Relaxed structures from a DFT study of In on Al's site in ScAl7N8 (Cm)

They can include metastable forms and reference structures, such as a clean host or a free molecule. Learned potentials proposed many of the starting structures, and made any amorphous part.

A periodic cell (Al27InN32Sc4, charge -2), relaxed in r2SCAN:
64
Lattice="-5.0116 6.3218 5.4805 5.0116 6.3218 -5.4805 -5.0257 6.3218 -5.484" pbc="T T T"
Al 0.004 11.001 -8.201
N -0.632 9.413 -7.463
Al -2.501 9.48 -7.356
Al -2.571 12.589 -7.284
Al -2.679 15.833 -7.309
N -0.765 12.268 -7.121
N -2.907 6.338 -5.496
Al -4.991 9.474 -5.471
N -3.018 9.486 -5.491
N 2.065 9.512 -5.493
Sc 0.006 9.576 -5.542
Sc -5.004 6.356 -5.449
N -3.026 12.649 -5.427
Al -4.988 15.831 -5.412
N -3.075 15.808 -5.409
N -0.407 7.834 -4.665
Al -2.297 7.906 -4.631
N -5.679 8.014 -4.564
Al 2.48 7.92 -4.517
N -5.592 10.948 -4.498
Al -2.473 11.086 -4.528
Al -2.484 14.211 -4.532
N -5.614 14.331 -4.495
N -5.6 17.321 -4.472
N -0.609 11.171 -4.427
Al 0.037 4.713 -2.772
N 1.904 4.703 -2.766
Al -0.194 7.891 -2.765
N -2.272 7.967 -2.806
Al -4.97 14.223 -2.752
N -3.074 4.747 -2.728
N 1.854 7.875 -2.706
N -3.086 11.045 -2.707
Al -5.009 11.067 -2.737
Al 0.032 11.134 -2.712
N -3.069 14.241 -2.713
In -4.901 7.885 -2.522
N -0.541 6.22 -1.911
Al -2.451 6.356 -1.86
N -5.888 9.752 -1.855
Al -7.439 12.64 -1.85
N -5.529 12.664 -1.867
N -0.622 12.677 -1.906
N -0.525 3.149 -1.838
Al -2.429 3.172 -1.824
Al -2.33 9.514 -1.81
N -0.406 9.589 -1.752
Al -2.494 12.648 -1.833
Sc -4.999 9.429 -0.102
Al -4.994 6.321 0.016
N -2.993 6.314 0.017
Sc -0.038 6.318 0.014
N -2.89 9.499 -0.006
Al -4.935 12.608 -0.033
N -3.009 12.62 0.003
Al -2.461 7.925 0.93
Al -2.45 11.05 0.943
Al -7.449 11.078 0.931
Al -2.449 4.726 0.952
N -5.622 7.804 0.994
N -5.576 11.142 0.957
N -3.114 4.811 2.723
Al -4.987 7.887 2.739
N -3.081 7.885 2.742

A periodic cell (Al27InN32Sc4, charge -4), relaxed in r2SCAN:
64
Lattice="-5.0116 6.3218 5.4805 5.0116 6.3218 -5.4805 -5.0257 6.3218 -5.484" pbc="T T T"
Al -0.047 11.055 -8.249
N -0.62 9.323 -7.572
Al -2.45 9.543 -7.371
Al -2.444 12.542 -7.255
Al -2.546 15.826 -7.335
N -0.924 11.62 -6.703
Sc -0.143 9.74 -5.619
N 1.936 6.323 -5.47
N -2.911 6.359 -5.479
N -3.008 9.534 -5.497
Al -4.98 9.559 -5.507
N 1.946 9.566 -5.505
Al -4.998 15.777 -5.452
N -3.06 15.805 -5.452
N -3.06 12.71 -5.431
Sc -5.016 6.396 -5.188
Al -2.383 7.943 -4.586
N -0.503 7.896 -4.602
Al 2.463 7.977 -4.577
Al -2.408 11.156 -4.56
N -5.616 11.023 -4.525
Al -2.486 14.224 -4.5
N -5.623 14.278 -4.536
N -5.686 17.198 -4.544
N -0.578 11.22 -4.253
N -3.072 4.71 -2.753
Al -0.004 4.745 -2.826
N 1.864 4.737 -2.795
Al -0.007 7.909 -2.797
N -2.765 7.984 -2.783
Al -4.982 11.095 -2.772
Al -4.964 14.164 -2.788
N 1.931 7.872 -2.714
N -3.069 11.087 -2.721
N -3.073 14.222 -2.694
Al 0.049 11.134 -2.59
In -4.993 7.582 -2.529
N -0.621 6.308 -2.029
N -5.762 9.711 -1.967
Al -2.514 6.338 -1.888
N -5.551 12.654 -1.862
Al -2.469 3.176 -1.809
N -0.547 3.222 -1.845
Al -2.387 9.518 -1.842
N -0.465 9.485 -1.792
Al -7.457 12.669 -1.827
Al -2.458 12.653 -1.799
N -0.589 12.67 -1.755
Sc -0.062 6.325 -0.079
Sc -5.051 9.308 -0.148
N -2.99 6.322 0.01
Al -5.057 6.38 0.043
N -2.965 9.47 -0.044
Al -5.003 12.655 -0.023
N -0.744 1.849 0.764
Al -2.483 7.92 0.93
Al -2.51 11.037 0.903
Al -7.457 11.081 0.92
N -5.595 11.128 0.901
Al -2.492 4.74 0.952
N -5.664 7.807 1.152
N -3.089 4.8 2.774
Al -4.999 7.891 2.848
N -3.091 7.906 2.757

A periodic cell (Al27InN32Sc4, charge -4, atomic moments summing to 1 μB), relaxed in r2SCAN:
64
Lattice="-5.0116 6.3218 5.4805 5.0116 6.3218 -5.4805 -5.0257 6.3218 -5.484" pbc="T T T"
Al -0.018 10.988 -8.206
N -0.619 9.287 -7.566
Al -2.448 9.551 -7.367
Al -2.365 12.604 -7.284
Al -2.559 15.805 -7.34
N -0.878 11.574 -6.675
Sc -0.125 9.714 -5.611
N 1.952 6.328 -5.477
N -2.929 6.354 -5.485
N -3.017 9.532 -5.507
Al -4.977 9.55 -5.507
N 1.971 9.561 -5.517
Al -0.005 12.619 -5.4
N -3.048 12.694 -5.448
Al -4.989 15.787 -5.433
N -3.049 15.808 -5.448
Sc -5.036 6.385 -5.236
N -5.754 8.155 -4.685
Al -2.393 7.947 -4.599
N -0.526 7.88 -4.632
Al 2.449 7.978 -4.551
Al -2.408 11.145 -4.57
N -5.608 11.015 -4.529
Al -2.472 14.206 -4.533
N -5.614 14.276 -4.542
N -5.663 17.219 -4.499
N -0.579 11.185 -4.229
N -3.073 4.7 -2.76
Al -0.002 4.767 -2.811
N 1.869 4.754 -2.775
Al -0.102 7.935 -2.802
N 1.803 7.942 -2.752
N -2.724 8.032 -2.799
Al -4.978 11.084 -2.776
Al -4.951 14.143 -2.798
N -3.073 11.099 -2.728
N -3.056 14.22 -2.716
Al 0.061 11.124 -2.574
In -5.089 7.609 -2.539
N -0.678 6.308 -2.028
N -5.751 9.694 -1.952
N -0.542 3.212 -1.854
Al -2.59 6.371 -1.897
N -5.545 12.639 -1.866
Al -2.457 3.173 -1.822
Al -2.394 9.544 -1.832
Al -7.452 12.672 -1.829
Al -2.459 12.656 -1.811
N -0.584 12.683 -1.771
N -0.488 9.521 -1.749
Sc -0.051 6.326 -0.104
Sc -5.056 9.348 -0.115
N -3.001 6.324 0.034
N -2.966 9.489 -0.022
Al -4.991 12.656 -0.029
Al -2.473 7.927 0.934
Al -7.461 11.087 0.919
N -5.591 11.135 0.905
Al -2.5 11.057 0.933
Al -2.477 4.736 0.955
N -5.634 7.781 1.1
N -3.076 4.801 2.778
Al -4.987 7.894 2.821
N -3.086 7.912 2.756

A periodic cell (Al27InN32Sc4, charge -3, atomic moments summing to 0.5 μB), relaxed in r2SCAN:
64
Lattice="-5.0116 6.3218 5.4805 5.0116 6.3218 -5.4805 -5.0257 6.3218 -5.484" pbc="T T T"
Al -0.027 11.008 -8.231
N -0.631 9.319 -7.561
Al -2.469 9.524 -7.375
Al -2.561 15.823 -7.325
Al -2.474 12.528 -7.242
N -0.896 11.687 -6.743
Sc -0.139 9.726 -5.614
N 1.946 6.325 -5.469
N -2.91 6.361 -5.482
Al -4.981 9.544 -5.504
N -3.009 9.53 -5.5
N 1.956 9.558 -5.508
N -3.065 12.699 -5.425
Al -0.016 12.652 -5.411
Al -5.001 15.789 -5.439
N -3.063 15.808 -5.446
Sc -5.01 6.384 -5.271
N -5.752 8.137 -4.685
Al -2.371 7.944 -4.591
N -0.491 7.895 -4.599
Al 2.456 7.972 -4.572
N -5.619 11.005 -4.519
Al -2.428 11.146 -4.545
Al -2.494 14.222 -4.507
N -5.625 14.285 -4.533
N -5.672 17.235 -4.517
N -0.589 11.206 -4.262
N -3.081 4.72 -2.752
Al -0.007 4.749 -2.81
N 1.863 4.731 -2.789
Al -0.013 7.909 -2.785
N -2.748 7.999 -2.789
Al -4.99 11.082 -2.763
Al -4.966 14.161 -2.785
N 1.932 7.862 -2.707
N -3.08 11.084 -2.716
N -3.071 14.227 -2.7
In -4.976 7.685 -2.588
Al 0.051 11.124 -2.601
N -0.629 6.307 -2.013
Al -2.525 6.351 -1.888
N -5.761 9.686 -1.937
N -5.549 12.646 -1.861
Al -2.468 3.178 -1.815
N -0.55 3.207 -1.848
Al -2.378 9.528 -1.839
N -0.462 9.496 -1.78
Al -7.456 12.665 -1.832
Al -2.472 12.654 -1.807
N -0.597 12.674 -1.788
Sc -0.068 6.324 -0.067
Sc -5.042 9.369 -0.103
N -3.01 6.324 0.011
N -2.955 9.478 -0.037
Al -4.994 12.66 -0.022
Al -2.48 7.923 0.931
Al -2.507 11.044 0.912
Al -7.463 11.085 0.92
N -5.597 11.14 0.913
Al -2.489 4.735 0.95
N -5.656 7.801 1.089
N -3.099 7.899 2.747
N -3.086 4.793 2.77
Al -5.004 7.89 2.811

A periodic cell (Al27InN32Sc4, charge -1, atomic moments summing to 0.6 μB), relaxed in r2SCAN:
64
Lattice="-5.0116 6.3218 5.4805 5.0116 6.3218 -5.4805 -5.0257 6.3218 -5.484" pbc="T T T"
Al 0.027 10.978 -8.22
N -0.635 9.43 -7.442
Al -2.508 9.474 -7.346
Al -2.496 12.592 -7.291
Al -2.609 15.854 -7.309
N -0.646 12.358 -7.202
Sc -4.999 6.335 -5.466
N 1.987 6.315 -5.467
Al -4.974 9.488 -5.467
N -3.013 9.485 -5.48
Sc -0.006 9.538 -5.512
N 2.061 9.497 -5.486
N -2.996 12.647 -5.46
Al -4.999 15.811 -5.444
N -3.075 15.803 -5.44
Al -2.376 7.89 -4.588
N -5.631 8.013 -4.561
N -0.494 7.826 -4.549
Al 2.536 7.92 -4.54
N -5.589 10.967 -4.499
Al -2.463 11.089 -4.537
N -0.594 11.18 -4.469
Al -2.485 14.211 -4.531
N -5.607 14.322 -4.496
N -5.597 17.301 -4.491
Al 0.04 4.734 -2.765
N -2.774 7.913 -2.777
Al 0.016 7.883 -2.751
N -3.064 4.729 -2.733
N 1.922 4.723 -2.747
N 1.947 7.884 -2.712
N -3.073 11.046 -2.719
Al -4.986 11.114 -2.74
Al 0.021 11.111 -2.735
Al -4.975 14.237 -2.746
N -3.074 14.239 -2.713
In -4.948 7.927 -2.533
Al -2.439 6.309 -1.851
N -0.561 6.292 -1.948
N -5.815 9.771 -1.863
N -0.628 12.652 -1.908
Al -2.427 3.162 -1.823
N -0.519 3.167 -1.824
Al -2.374 9.488 -1.823
N -0.461 9.506 -1.817
Al -7.443 12.645 -1.846
Al -2.502 12.646 -1.831
N -5.531 12.688 -1.843
Sc -4.992 9.417 -0.06
N -2.988 6.311 0.006
Sc -0.022 6.325 0.001
Al -4.976 6.355 0.015
N -2.889 9.499 -0.009
N -7.927 12.647 -0.015
Al -4.964 12.626 0.002
Al -2.451 4.724 0.949
Al -2.46 7.92 0.93
Al -7.45 11.067 0.927
Al -2.452 11.054 0.942
N -5.635 7.798 1.028
N -5.58 11.143 0.97
N -3.114 4.798 2.73
N -3.083 7.886 2.743
Al -4.991 7.885 2.758

A periodic cell (Al27InN32Sc4, charge -1, atomic moments summing to 0.6 μB), relaxed in r2SCAN:
64
Lattice="-5.0116 6.3218 5.4805 5.0116 6.3218 -5.4805 -5.0257 6.3218 -5.484" pbc="T T T"
Al 0.026 11.039 -8.181
N -0.657 9.47 -7.429
Al -2.531 9.475 -7.334
Al -2.46 12.642 -7.315
N -0.549 12.642 -7.306
Al -2.53 15.81 -7.334
Sc -0.01 9.421 -5.488
Al -4.979 9.473 -5.478
N -3.057 9.49 -5.491
N 2.074 9.459 -5.478
N -2.965 12.642 -5.493
Al -4.976 15.81 -5.475
N -3.054 15.794 -5.491
N 2.451 6.318 -5.448
Sc -5.039 12.642 -5.448
N -5.618 10.931 -4.55
Al -2.467 11.067 -4.565
Al -2.467 14.216 -4.566
Al -2.561 7.892 -4.526
Al 2.641 7.938 -4.517
N -5.521 8.029 -4.459
N -0.59 11.14 -4.543
N -5.617 14.352 -4.548
N -5.52 17.255 -4.458
N -0.725 7.934 -4.355
Al -5.012 11.032 -2.793
N -3.083 11.049 -2.75
Al 0.015 11.061 -2.781
N -3.082 14.234 -2.752
Al -5.012 14.25 -2.788
N -3.099 4.726 -2.682
Al 0.016 4.74 -2.693
N 1.933 4.754 -2.734
Al -4.987 7.923 -2.701
N -3.102 7.915 -2.68
Al 0.015 7.901 -2.69
N 1.933 7.886 -2.733
N -5.726 12.64 -2.183
N -0.584 12.642 -2.03
N -0.617 6.32 -1.904
N -5.667 9.493 -1.948
Al -7.559 12.642 -1.896
Al -2.46 12.642 -1.87
Al -2.443 3.146 -1.823
N -0.534 3.133 -1.812
Al -2.505 6.32 -1.829
Al -2.442 9.493 -1.823
N -0.533 9.509 -1.808
In -4.956 12.65 -0.07
Al -4.988 6.319 0.015
N -3.035 6.321 0.02
Sc -5.022 9.538 -0.007
N -2.938 9.503 0.003
N -8.016 12.643 -0.033
Sc -0.134 12.641 -0.022
Al -2.467 4.714 0.93
N -5.602 7.821 0.937
Al -2.466 7.926 0.931
Al -2.369 11.022 0.964
Al -7.569 11.072 0.953
N -5.73 11.035 1.117
N -3.116 4.717 2.718
Al -4.997 7.9 2.699
N -3.116 7.923 2.719

A periodic cell (Al27InN32Sc4, charge -2), relaxed in r2SCAN:
64
Lattice="-5.0116 6.3218 5.4805 5.0116 6.3218 -5.4805 -5.0257 6.3218 -5.484" pbc="T T T"
Al -0.042 11.05 -8.175
N -0.671 9.467 -7.419
Al -2.539 9.473 -7.328
Al -2.471 12.648 -7.309
N -0.571 12.653 -7.289
Al -2.536 15.803 -7.313
Sc 4.847 6.348 -5.497
N 2.576 6.425 -5.506
Sc -0.003 9.414 -5.491
N -3.02 9.479 -5.464
N 2.077 9.476 -5.466
N -2.956 12.641 -5.48
N -3.146 15.761 -5.512
Al -4.942 9.476 -5.404
Sc -5.025 12.642 -5.441
Al -2.453 11.069 -4.552
Al -2.445 14.248 -4.567
Al -2.518 7.851 -4.529
Al 2.676 7.972 -4.511
N -5.595 10.949 -4.495
N -0.576 11.117 -4.544
N -5.621 14.337 -4.541
N -5.566 17.267 -4.467
N -0.657 7.835 -4.43
N -5.491 8.048 -4.398
Al 0.042 11.052 -2.785
Al -5.007 14.27 -2.796
N 1.919 4.755 -2.727
Al -4.974 7.936 -2.656
N -3.078 7.906 -2.682
Al 0.019 7.871 -2.723
N 1.934 7.886 -2.738
Al -5.002 11.064 -2.711
N -3.066 11.063 -2.74
N -3.074 14.255 -2.748
N -3.201 4.741 -2.607
Al -0.008 4.689 -2.642
N -0.544 12.627 -2.052
N -5.686 12.7 -2.116
N -0.621 6.307 -1.9
N -5.676 9.498 -1.909
N -0.538 9.49 -1.852
Al -7.53 12.646 -1.86
Al -2.412 12.666 -1.892
Al -2.418 3.174 -1.83
Al -2.516 6.31 -1.814
Al -2.441 9.49 -1.826
N -0.504 3.085 -1.704
Al -4.983 6.316 0.023
N -3.029 6.312 0.037
N -2.883 9.467 -0.004
Al -0.022 9.484 -0.008
Sc -5 9.612 0.039
In -4.936 12.401 0.006
N -8.016 12.608 -0.008
Al -2.447 4.717 0.947
N -5.581 7.799 0.938
Al -2.464 7.916 0.942
Al -2.465 11.082 0.898
Al -7.7 11.005 1.006
N -5.99 10.688 1.373
N -3.089 4.722 2.734
Al -4.985 7.903 2.702
N -3.105 7.917 2.734

A periodic cell (Al55InN64Sc8), relaxed in r2SCAN:
128
Lattice="-10.0372 -6.3218 -0.0035 10.0372 -6.3218 0.0035 0.0141 -6.3218 10.9645" pbc="T T T"
N -2.948 -9.48 0.007
Al 0.029 -9.487 0.024
N 1.964 -9.479 0.009
In -4.975 -6.322 0
N -2.797 -6.322 0.014
Sc -0.061 -6.322 0
N 2.031 -6.322 0.003
Al 5.035 -6.322 0.033
N 6.988 -6.322 0.022
N -2.948 -3.164 0.007
Al 0.029 -3.157 0.024
N 1.964 -3.166 0.009
Al -2.468 -11.055 0.946
Al 2.527 -7.885 0.947
Al 7.57 -7.91 0.949
Al 2.527 -4.758 0.947
N -0.584 -10.978 0.989
Al 2.509 -11.05 0.966
N -0.548 -8.017 1.01
Al -7.528 -7.916 0.962
Al -2.415 -7.942 0.965
N 4.415 -7.796 0.997
N 4.415 -4.848 0.996
Al -2.414 -4.701 0.965
N -0.547 -4.627 1.01
N -0.584 -1.666 0.989
N -5.675 -7.961 1.09
N -5.674 -4.682 1.09
N -3.088 -11.076 2.754
Al 5.049 -11.058 2.795
Al 0.015 -11.046 2.757
N 1.914 -11.048 2.776
N -8.123 -7.918 2.773
Al -4.989 -7.907 2.791
N -3.08 -7.888 2.757
Al 0.041 -7.925 2.765
N 1.942 -7.918 2.769
Al 5.037 -7.883 2.755
N 6.949 -7.89 2.757
N -3.079 -4.756 2.757
Al 5.037 -4.76 2.755
Al 0.041 -4.719 2.766
N 1.942 -4.726 2.769
Al 0.014 -1.597 2.757
N -5.649 -6.322 3.547
Al 2.498 -12.644 3.645
Al -2.517 -9.485 3.645
N -0.638 -9.484 3.552
Al 7.52 -9.48 3.649
Al 2.509 -6.322 3.647
N 4.39 -6.322 3.554
N -0.638 -3.16 3.552
Al -2.451 -12.644 3.657
N -0.537 -12.644 3.665
Al -7.461 -9.482 3.664
N -5.544 -9.493 3.686
Al 2.576 -9.484 3.668
N 4.493 -9.473 3.689
Al -2.439 -6.322 3.661
N -0.521 -6.322 3.668
N -2.957 -12.644 5.481
Al 0.032 -12.644 5.508
N 1.986 -12.644 5.503
Sc 5.01 -12.644 5.489
N -7.98 -9.479 5.482
Al -4.984 -9.478 5.511
N -3.032 -9.48 5.501
Sc -0.012 -9.48 5.484
N 2.057 -9.487 5.485
Al 5.054 -9.488 5.515
N 7.005 -9.486 5.504
Sc 10.025 -9.485 5.487
N -2.957 -6.322 5.482
Al 0.029 -6.322 5.518
N 1.983 -6.322 5.501
Sc 5.007 -6.322 5.485
Al -2.465 -14.21 6.422
Al 2.552 -14.24 6.429
Al -2.465 -11.077 6.422
Al 7.564 -11.08 6.436
Al -7.492 -11.044 6.421
N -5.611 -10.955 6.442
Al 2.552 -11.048 6.429
N 4.426 -8.01 6.445
Al -2.473 -7.886 6.432
Al 2.545 -7.921 6.425
N -0.584 -14.131 6.466
N -0.584 -11.157 6.466
N 4.436 -10.972 6.476
N -5.601 -7.993 6.473
N -0.593 -7.808 6.475
N -0.593 -4.836 6.474
N -3.074 -14.234 8.237
Al 0.049 -14.213 8.219
N 1.949 -14.213 8.237
N -8.116 -11.065 8.228
N -3.074 -11.054 8.237
Al 0.049 -11.075 8.219
N 1.949 -11.076 8.236
Al -4.986 -11.028 8.182
Al 5.044 -11.044 8.237
N 6.955 -11.047 8.25
Al -4.993 -7.922 8.233
N -3.082 -7.919 8.246
Al 0.02 -7.888 8.232
N 1.921 -7.902 8.232
Al 5.051 -7.939 8.185
Al 0.02 -4.756 8.231
N -5.602 -12.645 8.937
N -0.579 -12.644 8.996
N -5.646 -9.494 9.023
N 4.391 -9.473 9.026
N -0.628 -6.322 9.031
Al -2.434 -15.8 9.143
N -0.521 -15.799 9.144
Al 2.507 -15.806 9.124
Al -7.488 -12.644 9.096
Al -2.445 -12.644 9.091
Al 2.57 -12.644 9.148
Al 7.524 -12.644 9.132
Al -2.435 -9.488 9.142
N -0.522 -9.489 9.144
Al 2.508 -9.483 9.124
N 4.493 -12.644 9.15
Sc 5.025 -15.772 10.965
N -7.93 -12.644 10.957
Sc 5.025 -9.515 10.965
Sc 0.017 -6.322 10.959

A periodic cell (Al55InN64Sc8, charge -2), relaxed in r2SCAN:
128
Lattice="-10.0372 -6.3218 -0.0035 10.0372 -6.3218 0.0035 0.0141 -6.3218 10.9645" pbc="T T T"
N -2.937 -9.474 0.013
Al 0.049 -9.508 0.014
Sc -0.163 -6.322 0.005
N 2.015 -6.322 0
Al 5.019 -6.322 0.033
N 6.979 -6.321 0.013
N -2.936 -3.169 0.013
Al 0.05 -3.135 0.015
N -2.459 -6.323 0.115
Al -2.48 -11.054 0.938
Al 2.524 -11.072 0.933
Al -7.507 -7.889 0.927
Al 2.532 -7.885 0.929
Al 7.557 -7.91 0.942
Al 2.531 -4.759 0.93
N -0.591 -10.997 0.975
N -0.478 -8.075 1.031
Al -2.35 -7.951 0.985
N 4.43 -7.818 0.984
N 4.428 -4.825 0.984
Al -2.35 -4.693 0.984
N -0.477 -4.569 1.031
N -0.59 -1.645 0.975
N -5.682 -7.912 1.085
N -5.692 -4.719 1.098
Al 0.006 -11.055 2.745
N -8.132 -7.903 2.744
Al 0.008 -1.588 2.744
Al -5.001 -11.076 2.753
N -3.084 -11.071 2.752
N 1.902 -11.061 2.751
Al -4.976 -7.881 2.753
N -3.059 -7.887 2.762
Al 0.084 -7.935 2.768
N 1.98 -7.921 2.772
Al 5.036 -7.888 2.757
N 6.953 -7.893 2.756
Al -4.976 -4.758 2.756
N -3.059 -4.755 2.761
Al 0.084 -4.708 2.768
N 1.98 -4.722 2.773
N -0.624 -9.489 3.549
N -5.647 -6.321 3.547
N -0.623 -3.154 3.549
Al 2.503 -12.643 3.626
Al -7.445 -9.46 3.648
N -5.532 -9.458 3.65
Al -2.503 -9.481 3.638
Al 7.536 -9.483 3.641
N 4.425 -6.321 3.591
Al -2.486 -12.643 3.67
N -0.561 -12.644 3.661
Al 2.592 -9.504 3.652
N 4.505 -9.505 3.656
Al -2.412 -6.321 3.65
N -0.491 -6.321 3.661
Al 2.546 -6.321 3.654
N -3.001 -12.643 5.489
Al 0.022 -12.644 5.496
N 1.971 -12.644 5.482
N -7.983 -9.465 5.46
N -3.015 -9.463 5.482
Sc -0.008 -9.48 5.481
N 2.053 -9.5 5.464
Al 5.078 -9.548 5.462
N 7.023 -9.502 5.486
Sc 10.03 -9.484 5.485
Al -4.96 -9.418 5.459
Sc -5.012 -6.322 5.467
N -2.945 -6.321 5.469
Al 0.057 -6.321 5.516
N 2.013 -6.321 5.505
Sc -5.106 -12.643 5.606
Al -2.483 -14.208 6.417
Al 2.549 -14.231 6.415
N -0.596 -14.131 6.448
N -0.595 -11.155 6.447
Al -2.483 -11.077 6.416
Al 2.549 -11.055 6.414
Al 7.567 -11.082 6.424
Al -7.454 -11.027 6.434
N -5.592 -10.827 6.372
N 4.444 -8.139 6.372
Al -2.471 -7.882 6.42
Al 2.582 -7.937 6.437
N 4.433 -11.005 6.464
N -5.604 -7.96 6.46
N -0.602 -7.801 6.456
N -0.601 -4.842 6.455
Al -5.013 -11.028 8.149
Al 5.022 -7.942 8.144
N -3.086 -14.244 8.216
Al 0.025 -14.199 8.211
N 1.932 -14.206 8.22
Al 0.025 -11.087 8.21
N 1.932 -11.082 8.22
Al 10.018 -11.059 8.219
N -8.191 -11.014 8.197
N -3.082 -11.04 8.214
Al 5.029 -11.048 8.23
N 6.946 -11.047 8.238
N 1.846 -7.952 8.2
Al -5.009 -7.918 8.227
N -3.092 -7.918 8.235
Al -0.019 -7.906 8.216
N -5.866 -12.647 8.315
Al -7.547 -12.644 8.963
N -0.608 -12.643 8.969
N -5.671 -9.48 9.001
N 4.367 -9.485 9.006
N -0.65 -6.322 9.012
Al -2.455 -15.785 9.14
N -0.547 -15.79 9.14
Al 2.49 -15.803 9.105
N 4.478 -12.643 9.147
Al 7.505 -12.643 9.125
Al -2.454 -9.501 9.14
N -0.545 -9.496 9.141
Al 2.49 -9.484 9.104
Al -2.524 -12.642 9.16
Al 2.545 -12.644 9.15
In -4.902 -12.631 10.754
Sc -5.013 -15.761 10.947
N -7.928 -12.642 10.877
Sc -5.013 -9.529 10.946
Sc 0.029 -6.321 10.929
N 1.988 -15.81 10.956
N 1.991 -9.476 10.957

A periodic cell (Al55InN64Sc8, charge -1, atomic moments summing to 0.6 μB), relaxed in r2SCAN:
128
Lattice="-10.0372 -6.3218 -0.0035 10.0372 -6.3218 0.0035 0.0141 -6.3218 10.9645" pbc="T T T"
N -2.914 -9.497 0.014
Al 0.039 -9.501 0.029
N 1.981 -9.496 0.011
Sc 5.001 -9.492 0.005
N -2.628 -6.29 0.029
Sc -0.119 -6.312 0.007
N 2.012 -6.322 0.005
Al 5.028 -6.314 0.037
N 6.988 -6.325 0.021
N -2.954 -3.161 0.01
Al 0.025 -3.15 0.025
N 1.939 -3.171 0
Al -2.472 -11.058 0.95
Al 2.537 -11.09 0.949
Al 2.524 -7.884 0.94
Al 2.537 -4.755 0.937
N -0.583 -10.989 0.994
N -0.523 -8.037 1.017
Al -7.578 -7.931 0.981
Al -2.4 -7.941 0.954
Al 7.555 -7.911 0.95
N 4.417 -7.812 0.989
N -5.64 -4.78 1.043
N 4.425 -4.833 0.984
Al -2.394 -4.688 0.976
N -0.527 -4.596 1.031
N -0.598 -1.662 0.995
N -5.782 -8.024 1.202
Al 5.034 -7.889 2.749
Al 5.031 -4.755 2.745
N -3.09 -11.076 2.759
Al 0.018 -11.051 2.755
N 1.922 -11.058 2.765
N -8.167 -7.917 2.799
Al -4.999 -7.917 2.818
N -3.081 -7.889 2.755
Al 0.054 -7.929 2.765
N 1.954 -7.922 2.772
N 6.946 -7.891 2.763
Al 10.023 -7.917 2.774
Al -4.989 -4.765 2.764
N -3.079 -4.759 2.761
Al 0.056 -4.712 2.771
N 1.956 -4.723 2.774
Al 2.495 -12.651 3.648
Al -2.515 -9.485 3.643
N -0.633 -9.486 3.553
N -5.652 -6.323 3.57
Al 2.519 -6.323 3.649
N 4.399 -6.326 3.557
N -0.651 -3.164 3.561
Al -2.465 -12.64 3.663
N -0.553 -12.636 3.673
Al -7.456 -9.475 3.666
N -5.541 -9.502 3.71
Al 2.583 -9.494 3.661
N 4.497 -9.49 3.673
Al 7.51 -9.486 3.653
Al -2.434 -6.324 3.656
N -0.514 -6.323 3.667
N -2.967 -12.642 5.486
Al 0.027 -12.643 5.511
N 1.979 -12.643 5.506
Sc 5.015 -12.642 5.497
N -7.982 -9.478 5.485
Al -4.98 -9.473 5.514
N -3.029 -9.479 5.502
Sc -0.008 -9.48 5.483
N 2.062 -9.489 5.48
Al 5.049 -9.493 5.512
N 6.998 -9.487 5.504
Sc 10.028 -9.485 5.487
N -2.953 -6.322 5.48
Al 0.033 -6.322 5.517
N 1.99 -6.324 5.506
Sc 4.995 -6.324 5.504
Al -2.47 -14.211 6.421
Al 2.552 -14.239 6.431
Al -2.47 -11.078 6.427
Al 2.553 -11.05 6.431
Al 7.56 -11.078 6.434
Al -7.488 -11.041 6.427
N -5.611 -10.938 6.431
Al -2.473 -7.886 6.43
Al 2.559 -7.927 6.434
N -0.585 -14.134 6.461
N -0.589 -11.152 6.464
N 4.434 -10.976 6.476
N -5.602 -7.99 6.476
N 4.437 -8.025 6.457
N -0.595 -7.807 6.469
N -0.599 -4.838 6.468
N -3.061 -14.235 8.226
Al 0.05 -14.214 8.217
N 1.95 -14.217 8.237
N -8.142 -11.056 8.221
N -3.082 -11.054 8.239
Al 0.046 -11.075 8.218
N 1.941 -11.075 8.232
Al -5.001 -11.019 8.175
Al 5.032 -11.044 8.243
N 6.948 -11.046 8.247
Al -5 -7.915 8.239
N -3.087 -7.917 8.242
Al 0.008 -7.89 8.228
N 1.899 -7.906 8.225
Al 5.05 -7.925 8.239
Al 0.007 -4.751 8.226
N -5.671 -12.603 8.85
N -0.566 -12.645 8.978
N -5.648 -9.483 9.022
N 4.363 -9.492 9.016
N -0.64 -6.321 9.025
Al -2.438 -15.795 9.149
N -0.522 -15.799 9.145
Al 2.506 -15.812 9.122
Al -7.511 -12.641 9.083
Al -2.437 -12.647 9.098
Al 7.514 -12.641 9.132
Al -2.447 -9.489 9.145
N -0.537 -9.488 9.143
Al 2.496 -9.482 9.123
Al 2.555 -12.643 9.156
N 4.484 -12.645 9.153
In -4.909 -12.808 10.907
N -7.959 -12.663 10.948
Sc -4.998 -15.747 10.953
Sc 0.004 -6.326 10.956
